Relaxed crystal structures

Er2Si2O7 (P21/c), relaxed in HSE06:
{"group": "P2_1/c", "cell": {"a": 4.704, "b": 10.722, "c": 5.538, "beta": 96.15}, "sites": [["Er", "4e", 0.3919, 0.1513, 0.5928], ["Si", "4e", 0.1391, 0.6125, 0.3543], ["O", "2a", 0, 0, 0], ["O", "4e", 0.1209, 0.2026, 0.255], ["O", "4e", 0.2959, 0.5505, 0.1333], ["O", "4e", 0.3754, 0.6838, 0.5401]]}

CaSi2O5 (C2/c), relaxed in HSE06:
{"group": "C2/c", "cell": {"a": 6.368, "b": 8.381, "c": 6.575, "beta": 113.6}, "sites": [["Ca", "4e", 0, 0.172, 0.25], ["Si", "4b", 0.5, 0, 0.5], ["Si", "4e", 0, 0.186, 0.75], ["O", "4e", 0.5, 0.0588, 0.75], ["O", "8f", 0.1981, 0.0666, 0.9111], ["O", "8f", 0.4055, 0.2004, 0.3968]]}

Si2O3(SO4) (C2), relaxed in HSE06:
{"group": "C2", "cell": {"a": 9.067, "b": 5.209, "c": 6.655, "beta": 107.65}, "sites": [["Si", "4c", 0.8507, 0, 0.0767], ["S", "2b", 0, 0.82, 0.5], ["O", "2a", 0, 0.0382, 0], ["O", "4c", 0.7695, 0.7289, 0.0043], ["O", "4c", 0.9025, 0.0154, 0.3372], ["O", "4c", 0.0979, 0.6834, 0.4069]]}

MgSi2O3(SO4)2 (C2), relaxed in HSE06:
{"group": "C2", "cell": {"a": 8.88, "b": 5.203, "c": 10.07, "beta": 92.71}, "sites": [["Mg", "2b", 0, 0.598, 0.5], ["Si", "4c", 0.1732, 0.036, 0.0489], ["S", "4c", 0.1425, 0.0983, 0.3485], ["O", "2a", 0, 0.0533, 0], ["O", "4c", 0.2327, 0.7475, 0.0293], ["O", "4c", 0.1997, 0.1158, 0.2045], ["O", "4c", 0.278, 0.1021, 0.4319], ["O", "4c", 0.0486, 0.3223, 0.3619], ["O", "4c", 0.0576, 0.8619, 0.3552]]}

SiO(SO4) (I212121), relaxed in HSE06:
{"group": "I2_12_12_1", "cell": {"a": 8.4, "b": 5.31, "c": 10.735}, "sites": [["Si", "4c", 0, 0.25, 0.8316], ["S", "4b", 0.25, 0.0846, 0], ["O", "4a", 0.489, 0, 0.25], ["O", "8d", 0.1602, 0.2813, 0.917], ["O", "8d", 0.1381, 0.9538, 0.0738]]}

Si2O3(SO4) (P41212), relaxed in HSE06:
{"group": "P4_12_12", "cell": {"a": 8.42, "c": 8.505}, "sites": [["Si", "8b", 0.3172, 0.0735, 0.9345], ["S", "4a", 0.6903, 0.6903, 0], ["O", "4a", 0.2258, 0.2258, 0], ["O", "8b", 0.4609, 0.1237, 0.8234], ["O", "8b", 0.1828, -0.0247, 0.8294], ["O", "8b", 0.1905, 0.6898, 0.8672]]}

SiO(SO4) (C2/c), relaxed in HSE06:
{"group": "C2/c", "cell": {"a": 6.411, "b": 7.717, "c": 6.265, "beta": 113.8}, "sites": [["Si", "4b", 0.5, 0, 0.5], ["S", "4e", 0, 0.1668, 0.75], ["O", "4e", 0.5, 0.0602, 0.75], ["O", "8f", 0.1859, 0.0555, 0.8994], ["O", "8f", 0.4209, 0.2241, 0.3957]]}

Si2O3(SO4) (I-4c2), relaxed in HSE06:
{"group": "I-4c2", "cell": {"a": 10.075, "c": 12.805}, "sites": [["Si", "16i", 0.1679, 0.121, 0.0383], ["S", "8e", 0.2111, 0.2111, 0.25], ["O", "8h", 0.2118, 0.7118, 0], ["O", "16i", 0.1827, 0.9735, -0.0071], ["O", "16i", 0.1744, 0.1047, 0.1667], ["O", "16i", 0.1827, 0.3384, 0.2088]]}

Si2O3(SO4) (C2221), relaxed in HSE06:
{"group": "C222_1", "cell": {"a": 9.093, "b": 5.179, "c": 12.582}, "sites": [["Si", "8c", 0.8339, 0.8998, 0.2888], ["S", "4a", 0.0597, 0, 0], ["O", "4b", 0, 0.8603, 0.25], ["O", "8c", 0.7306, 0.6744, 0.2452], ["O", "8c", 0.8303, 0.8765, 0.4204], ["O", "8c", 0.0177, 0.2003, 0.4474]]}

Si2O3(SO4) (C2), relaxed in HSE06:
{"group": "C2", "cell": {"a": 9.088, "b": 5.149, "c": 12.413, "beta": 90.9}, "sites": [["Si", "4c", 0.1657, 0, 0.4614], ["Si", "4c", 0.167, 0.2493, 0.0392], ["S", "4c", 0.0643, 0.0306, 0.2371], ["O", "2a", 0, 0.2834, 0], ["O", "2b", 0, 0.9606, 0.5], ["O", "4c", 0.0301, 0.8061, 0.1756], ["O", "4c", 0.0502, 0.1853, 0.7205], ["O", "4c", 0.1711, 0.951, 0.3301], ["O", "4c", 0.1698, 0.2059, 0.172], ["O", "4c", 0.2264, 0.2861, 0.4868], ["O", "4c", 0.2395, 0.0048, 0.9816]]}
